Relaxed structures: Sr2MgAlIn2

In Sr2MgAlIn2, a fraction x of the Mg atoms was replaced by Zn. Every composition used one cell of 12 atoms with 2 of these sites, and the atoms and the lattice relaxed.

Sr2MgAlIn2 (P1), relaxed in r2SCAN (our DFT code):
12
Lattice="-2.4772 4.0167 -4.2976 2.4709 -4.1482 -4.2961 -7.4133 -4.0132 4.2901" pbc="T T T"
In -0.006 -2.525 -6.014
Sr -2.474 -0.122 -5.09
Sr -2.479 3.994 -4.288
Al -4.945 -1.66 -3.32
Al 0 -1.662 -3.317
Mg -4.948 1.353 -3.25
In -7.419 -1.6 -1.833
In -2.474 -1.602 -1.829
In -2.474 -6.54 -1.721
Sr -4.943 -4.137 -0.796
Sr -4.947 -0.021 0.006
Mg -7.416 -2.662 1.044

Sr2MgAlIn2 (P1), relaxed in PBEsol (our DFT code):
12
Lattice="-2.4649 3.9651 -4.246 2.4645 -4.0753 -4.2295 -7.3858 -3.9602 4.2454" pbc="T T T"
In -0.001 -2.481 -5.928
Sr -2.464 -0.107 -5.016
Sr -2.463 3.938 -4.239
Al -4.923 -1.627 -3.256
Al 0.002 -1.63 -3.255
Mg -4.926 1.361 -3.216
In -7.388 -1.578 -1.798
In -2.463 -1.581 -1.798
In -2.461 -6.444 -1.682
Sr -4.924 -4.07 -0.77
Sr -4.923 -0.024 0.007
Mg -7.387 -2.602 1.03

Sr2MgAlIn2 (P1), relaxed in vdW-DF3-opt2 (Quantum ESPRESSO):
12
Lattice="-2.476 3.9763 -4.2731 2.4704 -4.0878 -4.2546 -7.4061 -3.9698 4.2666" pbc="T T T"
In -0.004 -2.474 -5.977
Sr -2.472 -0.107 -5.041
Sr -2.477 3.952 -4.276
Al -4.94 -1.631 -3.28
Al 0.001 -1.634 -3.277
Mg -4.943 1.373 -3.235
In -7.413 -1.609 -1.802
In -2.472 -1.612 -1.798
In -2.469 -6.447 -1.707
Sr -4.937 -4.08 -0.772
Sr -4.942 -0.021 -0.006
Mg -7.409 -2.6 1.035

Sr2MgAlIn2 (P1), relaxed in HSE06 (our DFT code):
12
Lattice="-2.4825 4.015 -4.3119 2.4756 -4.1474 -4.311 -7.4257 -4.0101 4.3038" pbc="T T T"
In -0.006 -2.531 -6.031
Sr -2.479 -0.125 -5.11
Sr -2.485 3.991 -4.299
Al -4.953 -1.657 -3.333
Al 0.001 -1.659 -3.329
Mg -4.957 1.358 -3.263
In -7.432 -1.595 -1.843
In -2.478 -1.598 -1.839
In -2.478 -6.544 -1.723
Sr -4.95 -4.138 -0.802
Sr -4.956 -0.022 0.009
Mg -7.429 -2.655 1.045

Sr2MgAlIn2 (P1), relaxed in HISS (our DFT code):
12
Lattice="-2.475 4.0106 -4.3078 2.4688 -4.1441 -4.3085 -7.4051 -4.006 4.3005" pbc="T T T"
In -0.006 -2.53 -6.022
Sr -2.471 -0.126 -5.101
Sr -2.477 3.985 -4.297
Al -4.939 -1.662 -3.332
Al 0.001 -1.664 -3.329
Mg -4.943 1.358 -3.258
In -7.411 -1.589 -1.848
In -2.471 -1.591 -1.844
In -2.471 -6.538 -1.718
Sr -4.937 -4.135 -0.797
Sr -4.942 -0.023 0.008
Mg -7.408 -2.65 1.046

Sr2MgAlIn2 (P1), relaxed in LDA (SIESTA):
12
Lattice="-2.4441 3.9095 -4.1984 2.4401 -4.0098 -4.1723 -7.3198 -3.9067 4.1937" pbc="T T T"
In -0.003 -2.433 -5.853
Sr -2.442 -0.096 -4.944
Sr -2.445 3.88 -4.2
Al -4.882 -1.611 -3.212
Al 0 -1.612 -3.21
Mg -4.883 1.354 -3.182
In -7.325 -1.563 -1.78
In -2.443 -1.564 -1.778
In -2.441 -6.342 -1.656
Sr -4.88 -4.004 -0.748
Sr -4.883 -0.028 -0.004
Mg -7.321 -2.555 1.014

Sr4MgZnAl2In4 (P1), relaxed in PBEsol (our DFT code):
12
Lattice="-2.4438 3.9646 -4.1882 2.4421 -4.0162 -4.1163 -7.329 -3.9652 4.1862" pbc="T T T"
Sr -2.387 -0.021 -4.902
Sr -2.425 3.927 -4.201
Al -4.901 -1.593 -3.19
Al 0.014 -1.458 -3.162
Mg -4.892 1.379 -3.171
In -7.314 -1.623 -1.668
In -2.462 -1.568 -1.749
In -2.387 1.554 -1.708
Sr -4.935 -4.045 -0.743
Sr -4.908 -0.025 0.023
Zn -7.323 -2.632 1.037
In -4.948 -2.411 2.455

Sr4MgZnAl2In4 (P1), relaxed in vdW-DF3-opt2 (Quantum ESPRESSO):
12
Lattice="-2.4523 3.9733 -4.2209 2.4508 -4.0278 -4.1512 -7.3507 -3.9715 4.2191" pbc="T T T"
Sr -2.393 -0.022 -4.93
Sr -2.431 3.94 -4.244
Al -4.916 -1.592 -3.218
Al 0.014 -1.476 -3.188
Mg -4.909 1.393 -3.194
In -2.468 -1.595 -1.751
In -7.337 -1.642 -1.682
In -2.404 1.572 -1.728
Sr -4.951 -4.053 -0.751
Sr -4.926 -0.025 0.016
Zn -7.343 -2.636 1.047
In -4.954 -2.397 2.471

Sr4MgZnAl2In4 (P1), relaxed in r2SCAN+D3(BJ) (our DFT code):
12
Lattice="-2.4432 3.9861 -4.2155 2.4397 -4.046 -4.1497 -7.3213 -3.9854 4.2114" pbc="T T T"
Sr -2.384 -0.026 -4.937
Sr -2.424 3.949 -4.226
Sr -2.467 -4.068 -4.12
Al -4.896 -1.607 -3.224
Al 0.013 -1.473 -3.194
Mg -4.891 1.37 -3.191
In -2.461 -1.576 -1.758
In -7.306 -1.622 -1.696
In -2.395 1.562 -1.716
Sr -4.932 -4.068 -0.758
Zn -7.313 -2.653 1.045
In -4.936 -2.416 2.475

Sr4MgZnAl2In4 (P1), relaxed in HSE06 (our DFT code):
12
Lattice="-2.4628 4.0156 -4.2642 2.4593 -4.0855 -4.2067 -7.3816 -4.0159 4.2601" pbc="T T T"
Sr -2.407 -0.042 -4.994
Sr -2.446 3.976 -4.28
Al -4.936 -1.624 -3.267
Al 0.013 -1.505 -3.24
Mg -4.929 1.382 -3.228
In -2.481 -1.589 -1.79
In -7.367 -1.632 -1.73
In -2.417 1.575 -1.732
Sr -4.971 -4.106 -0.763
Sr -4.944 -0.024 0.024
Zn -7.374 -2.666 1.06
In -4.972 -2.433 2.512

Sr4MgZnAl2In4 (P1), relaxed in HISS (our DFT code):
12
Lattice="-2.4552 4.0097 -4.2569 2.4522 -4.0779 -4.1982 -7.3609 -4.0107 4.2534" pbc="T T T"
Sr -2.399 -0.04 -4.98
Sr -2.438 3.968 -4.275
Al -4.923 -1.629 -3.261
Al 0.013 -1.501 -3.234
Mg -4.915 1.383 -3.221
In -2.474 -1.581 -1.792
In -7.345 -1.627 -1.728
In -2.406 1.569 -1.728
Sr -4.958 -4.099 -0.754
Sr -4.93 -0.024 0.021
Zn -7.353 -2.658 1.06
In -4.961 -2.431 2.509

Sr4MgZnAl2In4 (P1), relaxed in LDA (SIESTA):
12
Lattice="-2.4183 3.9052 -4.1291 2.4179 -3.9556 -4.0586 -7.2604 -3.9091 4.1287" pbc="T T T"
Sr -2.371 -0.02 -4.837
Sr -2.397 3.862 -4.137
Al -4.857 -1.579 -3.141
Al 0.015 -1.42 -3.117
Mg -4.842 1.361 -3.126
In -2.438 -1.551 -1.727
In -2.354 1.533 -1.681
In -7.245 -1.616 -1.636
Sr -4.881 -3.986 -0.729
Sr -4.862 -0.027 0.018
Zn -7.257 -2.585 1.018
In -4.909 -2.377 2.419

Sr2ZnAlIn2 (P1), relaxed in r2SCAN (our DFT code):
12
Lattice="-2.427 3.9951 -4.1988 2.4268 -4.0215 -4.1037 -7.2792 -3.9943 4.1985" pbc="T T T"
Sr -2.427 -0.025 -4.918
Sr -2.427 3.964 -4.196
Al -4.852 -1.46 -3.17
Al 0.001 -1.46 -3.169
Zn -4.853 1.359 -3.162
In -2.428 1.537 -1.754
In -7.28 -1.626 -1.667
In -2.427 -1.626 -1.667
Sr -4.853 -4.02 -0.72
Sr -4.853 -0.031 0.002
Zn -7.279 -2.635 1.037
In -4.854 -2.458 2.444

Sr2ZnAlIn2 (P1), relaxed in PBEsol (our DFT code):
12
Lattice="-2.4121 3.9447 -4.1355 2.4142 -3.9683 -4.0409 -7.2358 -3.9418 4.1379" pbc="T T T"
Sr -2.412 -0.027 -4.853
Sr -2.411 3.917 -4.129
Al -4.823 -1.431 -3.115
Al 0.001 -1.432 -3.116
Zn -4.823 1.35 -3.117
In -2.412 1.513 -1.732
In -7.235 -1.611 -1.629
In -2.411 -1.612 -1.63
Sr -4.824 -3.97 -0.717
Sr -4.822 -0.027 0.007
Zn -7.235 -2.594 1.02
In -4.824 -2.43 2.405

Sr2ZnAlIn2 (P1), relaxed in r2SCAN+D3(BJ) (our DFT code):
12
Lattice="-2.4125 3.9661 -4.1635 2.4138 -3.9925 -4.0704 -7.2377 -3.9647 4.1651" pbc="T T T"
Sr -2.412 -0.027 -4.888
Sr -2.411 3.935 -4.151
Al -4.824 -1.445 -3.143
Al 0.001 -1.446 -3.144
Zn -4.825 1.352 -3.138
In -2.414 1.521 -1.738
In -7.237 -1.612 -1.649
In -2.412 -1.613 -1.65
Sr -4.825 -3.992 -0.723
Sr -4.824 -0.031 0.013
Zn -7.237 -2.614 1.026
In -4.826 -2.444 2.426

Sr2ZnAlIn2 (P1), relaxed in HSE06 (our DFT code):
12
Lattice="-2.4371 4.0018 -4.2185 2.436 -4.0341 -4.1281 -7.3074 -4.0008 4.2172" pbc="T T T"
Sr -2.437 -0.033 -4.939
Sr -2.437 3.969 -4.217
Al -4.872 -1.479 -3.191
Al 0.001 -1.48 -3.19
Zn -4.872 1.373 -3.177
In -2.437 1.539 -1.756
In -7.309 -1.624 -1.688
In -2.437 -1.625 -1.687
Sr -4.872 -4.034 -0.721
Sr -4.872 -0.032 0.001
Zn -7.307 -2.628 1.041
In -4.873 -2.462 2.462

Sr2ZnAlIn2 (P1), relaxed in LDA (SIESTA):
12
Lattice="-2.386 3.884 -4.0738 2.3871 -3.9073 -3.9802 -7.1556 -3.8812 4.0752" pbc="T T T"
Sr -2.385 -0.03 -4.793
Sr -2.385 3.853 -4.064
Al -4.771 -1.395 -3.069
Al 0 -1.397 -3.07
Zn -4.769 1.333 -3.069
In -2.385 1.49 -1.706
In -7.157 -1.597 -1.599
In -2.386 -1.599 -1.6
Sr -4.77 -3.913 -0.718
Sr -4.77 -0.029 0.011
Zn -7.154 -2.549 1.005
In -4.77 -2.393 2.368
